Relaxed point defects in NbKW6S14 (P-6)

Each is one defect in a periodic cell, named by the atoms that it adds and removes. Nearby atoms may have rearranged, and its site needn't be the most stable one. Unless it was free, the lattice is the bulk crystal's, which may come from another functional.

One Nb vacancy (K3Nb2S42W18, charge +1), relaxed in r2SCAN+rVV10:
65
Lattice="8.4564 0 -8.0969 -4.2282 7.3235 -8.0969 4.2282 7.3235 8.0969" pbc="T T T"
K 4.214 7.316 -12.194
S 5.483 5.876 -9.667
S 2.346 6.961 -9.661
S 4.853 9.133 -9.665
S 6.08 2.739 -9.637
S -0.674 8.016 -9.623
S 7.279 11.222 -9.644
W 7.899 3.18 -8.093
W 4.863 4.146 -8.101
W 1.827 5.201 -8.099
W -1.189 6.212 -8.09
W 7.264 6.31 -8.1
Nb 4.228 7.322 -8.102
W 1.157 8.363 -8.096
W 6.665 9.466 -8.106
W 3.597 10.468 -8.102
W 5.979 12.581 -8.116
S 6.075 2.736 -6.563
S -2.942 5.849 -6.555
S -0.665 8.015 -6.555
S 7.276 11.228 -6.575
S 6.559 14.282 -6.581
S 9.097 1.864 -6.528
S 3.059 3.839 -6.537
S 0.038 4.858 -6.534
S 8.454 4.926 -6.538
S 5.483 5.876 -6.537
S 2.35 6.96 -6.537
S 7.831 8.058 -6.541
S 4.857 9.137 -6.543
S 1.797 10.084 -6.54
S 4.201 12.197 -6.548
K 4.229 7.331 -4.055
S 6.019 2.759 -1.559
S 0.001 4.92 -1.556
S 8.417 4.868 -1.567
S 5.471 5.881 -1.568
S 10.753 6.949 -1.569
S 2.352 6.971 -1.569
S 7.809 8.028 -1.566
S -0.621 8.053 -1.565
S 4.857 9.126 -1.566
S 1.837 10.078 -1.562
S 7.285 11.163 -1.565
S 4.26 12.185 -1.561
S 0.628 1.832 -1.526
S 3.034 3.869 -1.549
S 1.284 13.173 -1.541
W 2.391 2.166 0.014
W 4.846 4.166 0
W 1.805 5.239 0.003
W 7.252 6.275 -0.006
Nb 4.225 7.324 0
W 9.611 8.319 -0.01
W 1.182 8.375 -0.001
W 6.661 9.444 -0.002
W 3.629 10.47 0.001
W 0.682 11.489 -0.008
S 3.042 3.879 1.558
S 5.476 5.884 1.565
S 2.353 6.975 1.572
S 7.816 8.026 1.553
S 4.859 9.123 1.566
S 1.833 10.082 1.559
K 4.233 7.322 4.099

One W vacancy (K3Nb3S42W17, charge +1, atomic moments summing to 0.6 μB), loosely relaxed in r2SCAN+rVV10:
65
Lattice="8.4564 0 -8.0969 -4.2282 7.3235 -8.0969 4.2282 7.3235 8.0969" pbc="T T T"
K 4.283 7.443 -12.182
S 5.991 2.781 -9.681
S 5.491 5.886 -9.679
S 2.376 6.942 -9.667
S 7.263 11.173 -9.655
S -0.6 7.978 -9.607
S 4.844 9.144 -9.646
W 7.797 3.121 -8.131
W 4.829 4.175 -8.113
W 1.818 5.193 -8.103
W -1.123 6.238 -8.118
W 7.279 6.271 -8.106
Nb 4.25 7.319 -8.097
W 1.199 8.308 -8.068
W 6.661 9.443 -8.092
W 3.595 10.478 -8.076
W 6.026 12.529 -8.097
S 9.084 1.861 -6.612
S 6.011 2.781 -6.561
S 8.461 4.855 -6.56
S -2.953 5.939 -6.589
S -0.579 7.992 -6.568
S 6.595 14.298 -6.563
S 3.041 3.831 -6.543
S 0.03 4.857 -6.531
S 5.494 5.875 -6.538
S 2.396 6.919 -6.526
S 7.831 8.027 -6.54
S 4.854 9.129 -6.526
S 1.793 10.078 -6.518
S 7.273 11.182 -6.54
S 4.233 12.206 -6.527
K 4.248 7.294 -4.038
S 0.497 1.812 -1.673
S 0.024 4.864 -1.556
S 10.778 6.946 -1.575
S -0.62 8.035 -1.557
S 7.826 8.019 -1.565
S 4.848 9.116 -1.562
S 1.811 10.106 -1.558
S 7.259 11.151 -1.57
S 4.265 12.159 -1.575
S 1.283 13.225 -1.569
S 5.993 2.762 -1.504
S 8.442 4.869 -1.549
S 5.473 5.874 -1.532
S 2.35 6.981 -1.55
S 3.003 3.787 -1.408
Nb -0.013 0.079 -0.059
W 1.827 5.235 0.015
W 7.282 6.281 0.01
Nb 4.229 7.336 0.016
W 1.173 8.395 0.007
W 9.625 8.376 -0.018
W 6.657 9.425 -0.001
W 3.618 10.471 0.003
W 0.62 11.511 -0.008
W 4.822 4.192 0.06
S 3.074 3.954 1.634
S 5.507 5.914 1.582
S 2.341 6.992 1.577
S 7.848 8.034 1.558
S 4.856 9.131 1.574
S 1.806 10.121 1.557
K 4.199 7.299 4.044

One S vacancy (K3Nb3S41W18, charge -4), loosely relaxed in r2SCAN+rVV10:
65
Lattice="8.4564 0 -8.0969 -4.2282 7.3235 -8.0969 4.2282 7.3235 8.0969" pbc="T T T"
K 4.316 7.453 -12.159
S 6.002 2.735 -9.71
S 5.499 5.869 -9.682
S 2.391 6.953 -9.66
S -0.598 8.023 -9.667
S 4.862 9.14 -9.621
S 7.258 11.171 -9.615
W 7.707 3.28 -8.176
W 7.377 6.276 -8.166
Nb 8.454 0.05 -8.081
W 4.82 4.105 -8.13
W 1.796 5.208 -8.103
W -1.193 6.29 -8.096
Nb 4.264 7.304 -8.086
W 1.192 8.341 -8.087
W 6.681 9.418 -8.07
W 3.623 10.483 -8.049
W 6.036 12.534 -8.045
S 9.048 1.969 -6.593
S 5.593 5.822 -6.577
S 6.054 2.838 -6.51
S 3.023 3.845 -6.541
S -0.009 4.876 -6.535
S -2.97 5.922 -6.51
S 2.379 6.932 -6.525
S 7.867 7.94 -6.519
S -0.63 8.041 -6.543
S 4.867 9.107 -6.502
S 1.799 10.071 -6.51
S 7.291 11.155 -6.497
S 4.234 12.204 -6.481
S 6.59 14.31 -6.499
K 4.28 7.205 -4.063
S 0.016 4.883 -1.66
S 0.609 1.857 -1.57
S 3.111 3.832 -1.626
S 2.344 6.94 -1.598
S -0.642 8.046 -1.594
S 4.832 9.108 -1.565
S 1.788 10.114 -1.554
S 7.23 11.152 -1.586
S 4.216 12.206 -1.565
S 1.232 13.245 -1.559
S 6.067 2.764 -1.527
S 8.47 4.88 -1.514
S 5.492 5.879 -1.534
S 10.795 6.959 -1.52
S 7.84 8.007 -1.529
W 1.81 5.094 -0.107
W 2.487 2.157 -0.033
W 4.844 4.156 0.015
W 7.273 6.268 0.044
Nb 4.196 7.303 0.003
W 1.14 8.363 -0.025
W 9.633 8.4 0.024
W 6.644 9.436 0.008
W 3.6 10.483 -0.002
W 0.624 11.524 0.02
S 2.269 6.853 1.519
S 1.804 10.077 1.549
S 2.991 3.859 1.571
S 5.455 5.884 1.59
S 7.827 8.042 1.589
S 4.826 9.118 1.566
K 4.105 7.374 4.047

One interstitial Nb atom (K3Nb4S42W18, charge +1, atomic moments summing to 3.2 μB), loosely relaxed in r2SCAN+rVV10:
67
Lattice="8.4564 0 -8.0969 -4.2282 7.3235 -8.0969 4.2282 7.3235 8.0969" pbc="T T T"
K 4.286 7.343 -12.152
S 6.051 2.767 -9.671
S 5.484 5.902 -9.659
S 2.378 7.005 -9.662
S -0.6 8.068 -9.665
S 4.841 9.143 -9.612
S 7.222 11.173 -9.647
W 1.813 5.217 -8.156
W -1.192 6.294 -8.152
W 7.84 3.164 -8.104
W 4.846 4.162 -8.128
W 7.28 6.282 -8.104
Nb 4.231 7.332 -8.066
W 1.186 8.381 -8.076
W 6.656 9.442 -8.068
W 6.028 12.541 -8.064
W 3.614 10.483 -8.039
S 6.035 2.782 -6.553
S 3.023 3.842 -6.59
S -0.011 4.855 -6.64
S -2.964 5.876 -6.573
S 5.501 5.859 -6.554
S 9.076 1.81 -6.542
S 8.459 4.884 -6.54
S 2.332 6.933 -6.544
S -0.633 8.01 -6.549
S 7.868 8.031 -6.547
S 4.852 9.126 -6.453
S 1.809 10.099 -6.483
S 7.302 11.179 -6.537
S 4.226 12.216 -6.481
S 6.591 14.302 -6.525
K 4.125 6.813 -4.065
Nb 3.623 10.502 -3.39
S 4.863 9.08 -1.685
S 1.735 10.082 -1.694
S 4.26 12.289 -1.684
S 0.63 1.821 -1.565
S 0 4.882 -1.568
S 2.328 6.936 -1.591
S 10.801 6.946 -1.557
S -0.653 8.037 -1.564
S 7.858 8.002 -1.567
S 7.286 11.183 -1.617
S 1.238 13.233 -1.617
S 6.055 2.787 -1.511
S 3.054 3.848 -1.545
S 8.452 4.873 -1.512
S 5.507 5.851 -1.537
W 6.663 9.455 -0.069
W 3.61 10.491 -0.134
W 0.616 11.505 -0.054
W 2.434 2.119 0.002
W 4.844 4.166 0.039
W 1.798 5.208 -0.005
W 7.27 6.287 0.029
Nb 4.207 7.316 -0.043
W 1.181 8.368 -0.048
W 9.644 8.377 -0.005
S 2.349 6.975 1.531
S 7.824 8.072 1.539
S 4.828 9.164 1.453
S 1.85 10.11 1.455
S 3.02 3.848 1.573
S 5.46 5.915 1.581
K 4.157 7.469 4.022
Nb 4.227 7.331 8.082

One interstitial Nb atom (K3Nb4S42W18, charge +3, atomic moments summing to 1.7 μB), loosely relaxed in r2SCAN+rVV10:
67
Lattice="8.4564 0 -8.0969 -4.2282 7.3235 -8.0969 4.2282 7.3235 8.0969" pbc="T T T"
K 4.301 7.397 -12.147
S 6.062 2.791 -9.672
S 5.489 5.928 -9.66
S 2.391 7.035 -9.659
S -0.595 8.095 -9.657
S 4.848 9.17 -9.61
S 7.215 11.197 -9.647
W 1.832 5.238 -8.166
W -1.206 6.317 -8.159
W 7.847 3.187 -8.105
W 4.86 4.189 -8.133
W 7.282 6.301 -8.107
Nb 4.243 7.358 -8.066
W 1.193 8.393 -8.07
W 6.662 9.466 -8.069
W 6.032 12.564 -8.064
W 3.625 10.503 -8.037
S 6.042 2.807 -6.556
S 3.023 3.839 -6.623
S 0.001 4.887 -6.642
S -2.957 5.896 -6.571
S 7.88 8.051 -6.56
S 9.077 1.832 -6.54
S 8.469 4.91 -6.545
S 5.506 5.899 -6.546
S 2.356 6.954 -6.537
S -0.629 8.023 -6.546
S 4.859 9.147 -6.456
S 1.818 10.117 -6.483
S 7.307 11.203 -6.542
S 4.23 12.237 -6.483
S 6.595 14.326 -6.526
K 3.715 5.475 -4.071
Nb 3.624 10.531 -3.209
S 4.874 9.086 -1.692
S 0.636 1.842 -1.562
S -0.001 4.902 -1.574
S 5.52 5.868 -1.556
S 2.346 6.957 -1.622
S 10.802 6.966 -1.554
S 7.881 8.009 -1.581
S -0.663 8.055 -1.57
S 1.767 10.123 -1.648
S 7.308 11.201 -1.627
S 4.253 12.291 -1.639
S 1.23 13.263 -1.626
S 6.063 2.801 -1.503
S 3.056 3.844 -1.522
S 8.46 4.889 -1.513
Nb 4.222 7.324 -0.069
W 1.182 8.379 -0.074
W 6.672 9.458 -0.095
W 3.629 10.5 -0.118
W 0.615 11.54 -0.061
Nb 0.002 0.03 -0.015
W 2.434 2.131 0.013
W 4.854 4.188 0.039
W 1.801 5.236 -0.018
W 7.277 6.302 0.02
W 9.653 8.4 -0.009
S 4.849 9.16 1.447
S 1.841 10.122 1.449
S 2.355 7.003 1.505
S 7.831 8.087 1.526
S 3.022 3.875 1.568
S 5.466 5.941 1.569
K 4.111 7.484 4.023

One interstitial Nb atom (K3Nb4S42W18, charge +5), loosely relaxed in r2SCAN+rVV10:
67
Lattice="8.4564 0 -8.0969 -4.2282 7.3235 -8.0969 4.2282 7.3235 8.0969" pbc="T T T"
K 4.12 7.141 -12.169
S 7.146 11.351 -9.763
S 5.455 5.815 -9.661
S 4.792 9.143 -9.742
S 6.041 2.762 -9.635
S 2.347 6.968 -9.64
S -0.607 8.044 -9.633
W 6.654 9.461 -8.25
W 7.84 3.132 -8.075
W 4.841 4.141 -8.078
W 1.819 5.216 -8.079
W 7.268 6.188 -8.126
W -1.184 6.271 -8.117
Nb 4.24 7.339 -8.133
W 1.19 8.376 -8.076
W 3.613 10.495 -8.116
W 5.958 12.585 -8.122
S 7.841 8.056 -6.665
S 7.287 11.152 -6.658
S -2.986 5.823 -6.606
S 5.502 5.877 -6.559
S 4.906 9.137 -6.612
S 9.072 1.762 -6.523
S 6.043 2.769 -6.506
S 3.041 3.845 -6.51
S 0.002 4.886 -6.533
S 8.462 4.875 -6.529
S 2.39 6.973 -6.53
S -0.619 8.015 -6.529
S 1.824 10.1 -6.525
S 4.224 12.201 -6.524
S 6.57 14.266 -6.548
K 4.437 7.308 -4.073
Nb -0.009 9.761 -2.677
S -0.714 7.83 -1.672
S 2.021 10.112 -1.672
S 0.011 4.796 -1.576
S 8.386 4.916 -1.576
S 2.378 6.891 -1.649
S 10.772 7.009 -1.569
S 4.916 9.13 -1.567
S 4.292 12.249 -1.568
S 1.287 13.25 -1.65
S 0.63 1.799 -1.541
S 6.023 2.781 -1.543
S 3.042 3.819 -1.542
S 5.478 5.87 -1.541
S 7.837 8.029 -1.535
S 7.272 11.161 -1.536
W 1.168 8.346 -0.158
W 0.63 11.486 -0.152
W 2.43 2.108 0.024
W 4.84 4.16 0.024
W 1.796 5.201 -0.021
W 7.254 6.287 0.022
Nb 4.21 7.323 -0.031
W 9.632 8.383 0.022
W 6.674 9.437 0.021
W 3.69 10.511 -0.031
Nb 0.001 14.624 -0.029
S 1.781 10.074 1.429
S 2.314 6.996 1.486
S 4.842 9.142 1.542
S 3.027 3.847 1.576
S 5.449 5.903 1.573
S 7.838 8.029 1.589
K 4.128 7.505 4.024

One interstitial Nb atom (K3Nb4S42W18, charge -1, atomic moments summing to 3.2 μB), loosely relaxed in r2SCAN+rVV10:
67
Lattice="8.4564 0 -8.0969 -4.2282 7.3235 -8.0969 4.2282 7.3235 8.0969" pbc="T T T"
K 4.241 7.304 -12.148
S 6.03 2.758 -9.659
S 5.449 5.858 -9.671
S 4.801 9.131 -9.666
S 7.247 11.177 -9.706
S 2.353 6.963 -9.627
S -0.602 8.033 -9.627
W 6.647 9.432 -8.156
W 7.838 3.145 -8.114
W 4.836 4.15 -8.095
W 1.807 5.217 -8.065
W 7.271 6.242 -8.143
W -1.179 6.285 -8.08
Nb 4.234 7.322 -8.085
W 1.188 8.37 -8.056
W 3.601 10.478 -8.073
W 6.028 12.529 -8.108
S 7.88 8.025 -6.653
S 8.452 4.875 -6.568
S 5.51 5.865 -6.552
S 7.273 11.145 -6.581
S 9.068 1.804 -6.53
S 6.047 2.766 -6.543
S 3.039 3.831 -6.522
S -0.008 4.872 -6.525
S -2.986 5.85 -6.548
S 2.373 6.965 -6.48
S -0.616 8.028 -6.497
S 4.879 9.134 -6.541
S 1.804 10.096 -6.494
S 4.24 12.204 -6.527
S 6.581 14.269 -6.536
K 4.61 7.327 -4.063
Nb 1.083 8.42 -3.144
S 2.42 6.939 -1.763
S -0.81 7.978 -1.787
S 1.87 10.183 -1.72
S 0.635 1.79 -1.563
S 3.04 3.825 -1.551
S -0.01 4.849 -1.609
S 10.805 6.958 -1.563
S 4.866 9.148 -1.586
S 4.253 12.24 -1.553
S 1.267 13.23 -1.574
S 6.029 2.763 -1.525
S 8.445 4.871 -1.549
S 5.495 5.853 -1.549
S 7.833 8.02 -1.548
S 7.253 11.174 -1.545
W 1.183 8.399 -0.142
W 0.607 11.477 -0.05
W 2.434 2.107 0.02
W 4.834 4.159 0.021
W 1.768 5.213 -0.035
W 7.27 6.272 0.013
Nb 4.225 7.336 -0.044
W 9.638 8.366 0.003
W 6.657 9.436 0.004
W 3.63 10.494 -0.025
Nb 0 14.642 0
S 2.31 6.999 1.459
S 4.835 9.12 1.545
S 1.8 10.059 1.465
S 3.004 3.871 1.554
S 5.46 5.901 1.561
S 7.836 8.028 1.564
K 4.14 7.329 4.019

One interstitial Nb atom (K3Nb4S42W18, charge -3, atomic moments summing to 1.6 μB), relaxed in r2SCAN+rVV10:
67
Lattice="8.4564 0 -8.0969 -4.2282 7.3235 -8.0969 4.2282 7.3235 8.0969" pbc="T T T"
Nb 4.226 7.32 -16.18
K 4.307 7.314 -12.139
S 6.031 2.76 -9.655
S 5.47 5.859 -9.657
S 7.241 11.177 -9.718
S 2.359 6.966 -9.63
S -0.607 8.025 -9.625
S 4.822 9.145 -9.647
W 7.838 3.152 -8.11
W 4.833 4.148 -8.09
W 1.803 5.22 -8.067
W 7.31 6.249 -8.133
W -1.175 6.269 -8.079
Nb 4.242 7.327 -8.082
W 1.187 8.372 -8.056
W 6.675 9.469 -8.125
W 3.59 10.483 -8.063
W 6.027 12.529 -8.097
S 5.517 5.871 -6.555
S 7.888 8.034 -6.644
S 9.069 1.809 -6.523
S 6.047 2.771 -6.537
S 3.033 3.837 -6.517
S -0.008 4.863 -6.522
S 8.444 4.872 -6.55
S -2.983 5.838 -6.542
S 2.376 6.968 -6.48
S -0.615 8.021 -6.493
S 4.878 9.139 -6.535
S 1.799 10.092 -6.482
S 7.26 11.161 -6.547
S 4.234 12.207 -6.516
S 6.578 14.276 -6.521
K 4.616 7.334 -4.064
Nb 1.129 8.388 -3.112
S -0.773 7.992 -1.872
S 1.834 10.212 -1.869
S 2.429 6.884 -1.843
S 0.635 1.789 -1.557
S -0.003 4.854 -1.622
S 10.804 6.96 -1.553
S 4.861 9.157 -1.6
S 4.248 12.227 -1.561
S 1.25 13.215 -1.556
S 6.028 2.765 -1.528
S 3.037 3.827 -1.543
S 8.444 4.873 -1.541
S 5.487 5.868 -1.537
S 7.827 8.023 -1.546
S 7.251 11.179 -1.548
W 1.151 8.36 -0.194
W 2.437 2.108 0.027
W 4.835 4.157 0.025
W 1.751 5.201 -0.022
W 7.271 6.277 0.021
Nb 4.206 7.371 -0.039
W 9.632 8.37 0.011
W 6.654 9.443 0.006
W 3.633 10.483 -0.017
W 0.563 11.455 -0.034
S 1.784 10.015 1.433
S 2.291 7.005 1.451
S 3.012 3.867 1.567
S 5.447 5.911 1.558
S 7.828 8.035 1.572
S 4.838 9.124 1.555
K 4.127 7.303 4.018

One interstitial Nb atom (K3Nb4S42W18, charge +2, atomic moments summing to 2.5 μB), relaxed in r2SCAN+rVV10:
67
Lattice="8.4564 0 -8.0969 -4.2282 7.3235 -8.0969 4.2282 7.3235 8.0969" pbc="T T T"
K 4.308 7.38 -12.144
S 6.058 2.792 -9.667
S 5.49 5.93 -9.654
S 2.385 7.023 -9.658
S -0.596 8.08 -9.657
S 4.848 9.168 -9.602
S 7.226 11.195 -9.642
W 1.82 5.23 -8.164
W -1.2 6.299 -8.161
W 7.847 3.187 -8.101
W 4.859 4.192 -8.127
W 7.286 6.308 -8.102
Nb 4.239 7.356 -8.058
W 1.191 8.389 -8.068
W 6.665 9.466 -8.061
W 6.033 12.561 -8.056
W 3.623 10.503 -8.03
S 6.04 2.808 -6.55
S 3.019 3.842 -6.617
S 0.001 4.885 -6.628
S -2.956 5.894 -6.572
S 7.888 8.055 -6.556
S 9.078 1.831 -6.536
S 8.469 4.912 -6.542
S 5.509 5.903 -6.538
S 2.35 6.951 -6.533
S -0.63 8.014 -6.548
S 1.815 10.115 -6.474
S 7.312 11.202 -6.534
S 4.228 12.237 -6.47
S 6.593 14.326 -6.52
S 4.857 9.147 -6.44
K 3.701 5.515 -4.066
Nb 3.654 10.525 -3.525
S 4.848 9.119 -1.704
S 1.804 10.132 -1.668
S 4.242 12.246 -1.661
S 0.634 1.839 -1.561
S 0.001 4.905 -1.571
S 5.514 5.88 -1.552
S 2.349 6.963 -1.618
S 7.868 8.016 -1.575
S -0.648 8.064 -1.565
S 7.302 11.201 -1.622
S 1.23 13.258 -1.622
S 6.063 2.802 -1.498
S 3.055 3.844 -1.521
S 8.459 4.89 -1.504
S 10.801 6.965 -1.549
Nb 4.219 7.342 -0.063
W 1.198 8.392 -0.069
W 6.661 9.463 -0.089
W 3.624 10.498 -0.087
W 0.625 11.532 -0.058
Nb 0.001 0.029 -0.011
W 2.435 2.125 0.013
W 4.855 4.19 0.044
W 1.802 5.235 -0.014
W 7.272 6.305 0.027
W 9.647 8.401 -0.004
S 2.356 7.003 1.513
S 7.825 8.091 1.531
S 4.848 9.163 1.465
S 1.841 10.125 1.467
S 3.023 3.871 1.571
S 5.462 5.942 1.575
K 4.122 7.47 4.025

One interstitial Nb atom (K3Nb4S42W18, charge +4, atomic moments summing to 0.8 μB), relaxed in r2SCAN+rVV10:
67
Lattice="8.4564 0 -8.0969 -4.2282 7.3235 -8.0969 4.2282 7.3235 8.0969" pbc="T T T"
K 4.133 7.178 -12.17
S 7.168 11.347 -9.793
S 5.452 5.817 -9.665
S 4.788 9.141 -9.733
S 6.042 2.763 -9.637
S 2.346 6.966 -9.644
S -0.605 8.048 -9.633
W 6.651 9.46 -8.242
W 7.841 3.134 -8.076
W 4.837 4.14 -8.08
W 1.818 5.215 -8.083
W 7.264 6.175 -8.123
W -1.179 6.281 -8.112
Nb 4.237 7.333 -8.13
W 1.191 8.376 -8.077
W 3.612 10.496 -8.114
W 5.967 12.575 -8.134
S 7.833 8.052 -6.66
S 7.286 11.154 -6.662
S -2.983 5.831 -6.599
S 5.493 5.875 -6.553
S 4.901 9.138 -6.609
S 6.571 14.26 -6.553
S 9.074 1.767 -6.52
S 6.041 2.766 -6.51
S 3.036 3.84 -6.514
S 0.002 4.882 -6.539
S 8.471 4.865 -6.523
S 2.386 6.969 -6.53
S -0.614 8.02 -6.524
S 1.824 10.101 -6.525
S 4.228 12.205 -6.532
K 4.398 7.296 -4.074
Nb -0.014 9.72 -2.705
S 0.014 4.797 -1.576
S 8.388 4.909 -1.581
S 2.37 6.909 -1.633
S 10.782 7.008 -1.574
S -0.73 7.83 -1.621
S 4.913 9.123 -1.582
S 1.997 10.134 -1.648
S 4.286 12.25 -1.57
S 1.291 13.262 -1.638
S 0.631 1.8 -1.544
S 6.023 2.781 -1.544
S 3.043 3.821 -1.541
S 5.476 5.871 -1.549
S 7.839 8.03 -1.541
S 7.27 11.159 -1.541
W 1.166 8.37 -0.139
W 0.63 11.496 -0.146
W 2.432 2.108 0.025
W 4.841 4.162 0.022
W 1.796 5.198 -0.016
W 7.256 6.285 0.014
Nb 4.222 7.328 -0.029
W 9.635 8.381 0.017
W 6.672 9.433 0.015
W 3.689 10.503 -0.041
Nb 0.005 14.632 -0.023
S 1.789 10.089 1.435
S 2.315 6.996 1.484
S 4.842 9.136 1.544
S 3.031 3.848 1.576
S 5.457 5.903 1.572
S 7.839 8.027 1.581
K 4.148 7.473 4.022

One interstitial Nb atom (K3Nb4S42W18, charge -2, atomic moments summing to 2.4 μB), loosely relaxed in r2SCAN+rVV10:
67
Lattice="8.4564 0 -8.0969 -4.2282 7.3235 -8.0969 4.2282 7.3235 8.0969" pbc="T T T"
Nb 4.221 7.324 -16.182
K 4.281 7.319 -12.138
S 6.03 2.761 -9.656
S 5.471 5.866 -9.662
S 7.241 11.181 -9.707
S 2.362 6.967 -9.628
S -0.608 8.032 -9.628
S 4.829 9.143 -9.648
W 7.839 3.151 -8.11
W 4.834 4.153 -8.095
W 1.804 5.216 -8.074
W 7.303 6.237 -8.13
W -1.182 6.283 -8.083
Nb 4.245 7.328 -8.082
W 1.186 8.369 -8.057
W 6.669 9.47 -8.12
W 3.598 10.48 -8.065
W 6.025 12.534 -8.097
S 5.512 5.868 -6.554
S 7.89 8.03 -6.65
S 9.067 1.808 -6.523
S 6.041 2.771 -6.543
S 3.032 3.831 -6.527
S -0.015 4.862 -6.538
S 8.444 4.868 -6.547
S -2.987 5.851 -6.54
S 2.374 6.962 -6.484
S -0.615 8.023 -6.493
S 4.877 9.138 -6.531
S 1.804 10.091 -6.489
S 7.254 11.166 -6.542
S 4.231 12.21 -6.52
S 6.574 14.28 -6.523
K 4.607 7.315 -4.071
Nb 1.14 8.4 -3.13
S -0.754 7.992 -1.851
S 2.422 6.9 -1.798
S 1.853 10.197 -1.776
S 0.633 1.789 -1.559
S -0.002 4.852 -1.615
S 5.497 5.846 -1.555
S 10.803 6.96 -1.556
S 7.83 8.022 -1.554
S 4.856 9.143 -1.604
S 7.253 11.178 -1.554
S 4.247 12.245 -1.564
S 1.246 13.218 -1.554
S 6.032 2.76 -1.525
S 3.034 3.824 -1.543
S 8.446 4.871 -1.543
W 1.183 8.383 -0.165
Nb 4.213 7.33 -0.061
W 2.434 2.105 0.026
W 4.836 4.154 0.022
W 1.753 5.2 -0.016
W 7.268 6.278 0.013
W 9.629 8.368 0.006
W 6.649 9.438 -0.005
W 3.614 10.489 -0.047
W 0.564 11.467 -0.019
S 2.307 6.998 1.454
S 4.821 9.118 1.528
S 1.792 10.045 1.454
S 3.011 3.863 1.564
S 5.452 5.904 1.554
S 7.824 8.035 1.563
K 4.136 7.316 4.019

One interstitial Nb atom (K3Nb4S42W18, charge -4, atomic moments summing to 2.3 μB), relaxed in r2SCAN+rVV10:
67
Lattice="8.4564 0 -8.0969 -4.2282 7.3235 -8.0969 4.2282 7.3235 8.0969" pbc="T T T"
Nb 4.225 7.322 -16.179
K 4.317 7.326 -12.137
S 6.034 2.758 -9.659
S 5.467 5.861 -9.657
S 7.25 11.183 -9.725
S 2.356 6.971 -9.646
S -0.597 8.027 -9.64
S 4.827 9.144 -9.646
W 7.839 3.163 -8.112
W 4.827 4.144 -8.094
W 1.808 5.227 -8.073
W -1.165 6.286 -8.078
W 7.312 6.254 -8.132
Nb 4.229 7.328 -8.085
W 1.19 8.376 -8.055
W 6.687 9.484 -8.123
W 3.579 10.475 -8.062
W 6.034 12.527 -8.094
S 5.512 5.87 -6.56
S 7.881 8.038 -6.635
S 9.072 1.814 -6.526
S 6.048 2.77 -6.54
S 3.03 3.839 -6.517
S -0.007 4.859 -6.528
S 8.444 4.877 -6.543
S -2.979 5.845 -6.54
S 2.371 6.97 -6.469
S -0.601 8.024 -6.472
S 4.881 9.137 -6.532
S 1.799 10.079 -6.461
S 7.262 11.167 -6.53
S 4.231 12.205 -6.516
S 6.578 14.276 -6.519
K 4.578 7.322 -4.075
Nb 1.128 8.386 -3.125
S -0.775 7.994 -1.878
S 1.835 10.201 -1.852
S 2.422 6.887 -1.844
S 0.638 1.792 -1.557
S -0.006 4.863 -1.633
S 10.806 6.957 -1.556
S 7.826 8.024 -1.552
S 4.859 9.149 -1.606
S 7.247 11.179 -1.558
S 4.246 12.223 -1.557
S 6.031 2.756 -1.545
S 3.036 3.83 -1.544
S 8.445 4.869 -1.539
S 5.488 5.862 -1.537
S 1.256 13.216 -1.548
W 1.146 8.361 -0.182
W 2.45 2.101 0.026
W 4.843 4.138 0.022
W 1.737 5.214 -0.026
W 7.274 6.28 0.019
Nb 4.2 7.365 -0.037
W 9.63 8.369 0.009
W 6.653 9.445 0.002
W 3.625 10.466 -0.021
W 0.561 11.454 -0.026
S 1.781 10.018 1.446
S 2.29 7.005 1.461
S 3.012 3.871 1.566
S 5.449 5.902 1.553
S 7.826 8.038 1.574
S 4.837 9.12 1.554
K 4.144 7.29 4.021

One interstitial W atom (K3Nb3S42W19, charge +2), loosely relaxed in r2SCAN+rVV10:
67
Lattice="8.4564 0 -8.0969 -4.2282 7.3235 -8.0969 4.2282 7.3235 8.0969" pbc="T T T"
K 4.27 7.379 -12.165
S 6.049 2.766 -9.691
S 5.484 5.895 -9.692
S 2.367 6.99 -9.683
S -0.61 8.062 -9.677
S 7.232 11.179 -9.655
S 4.847 9.149 -9.648
W 4.844 4.161 -8.151
W 1.821 5.21 -8.151
W 7.841 3.168 -8.13
W -1.204 6.301 -8.142
W 7.281 6.281 -8.137
Nb 4.235 7.332 -8.107
W 1.184 8.38 -8.104
W 6.656 9.442 -8.093
W 3.618 10.482 -8.07
W 6.027 12.542 -8.08
S 9.077 1.821 -6.563
S 6.04 2.788 -6.576
S 3.037 3.845 -6.587
S 0.008 4.905 -6.578
S 8.459 4.889 -6.569
S -2.968 5.89 -6.558
S 5.504 5.865 -6.591
S 2.348 6.953 -6.567
S -0.628 8.036 -6.563
S 7.853 8.023 -6.569
S 4.849 9.117 -6.498
S 1.816 10.094 -6.518
S 7.278 11.174 -6.545
S 4.227 12.206 -6.506
S 6.59 14.303 -6.54
K 4.112 6.679 -4.086
W 3.591 10.546 -2.999
S 0.63 1.818 -1.585
S 3.057 3.853 -1.569
S 0.005 4.883 -1.598
S 10.799 6.948 -1.566
S 2.344 6.959 -1.599
S -0.643 8.044 -1.584
S 7.853 8.008 -1.576
S 4.818 9.123 -1.634
S 1.822 10.128 -1.591
S 7.274 11.173 -1.622
S 4.22 12.219 -1.581
S 1.24 13.226 -1.611
S 6.054 2.786 -1.538
S 8.457 4.879 -1.535
S 5.513 5.858 -1.546
W 1.181 8.372 -0.053
W 6.66 9.455 -0.064
W 2.432 2.127 -0.019
W 4.846 4.167 0.018
W 1.801 5.218 -0.031
W 7.276 6.284 0.015
Nb 4.222 7.317 -0.044
W 9.646 8.38 -0.02
W 3.622 10.486 0.002
W 0.61 11.516 -0.039
S 3.019 3.857 1.548
S 2.346 6.974 1.52
S 7.838 8.061 1.531
S 4.865 9.127 1.517
S 1.802 10.101 1.517
S 5.472 5.902 1.567
K 4.134 7.412 4.03
Nb 4.229 7.333 8.073
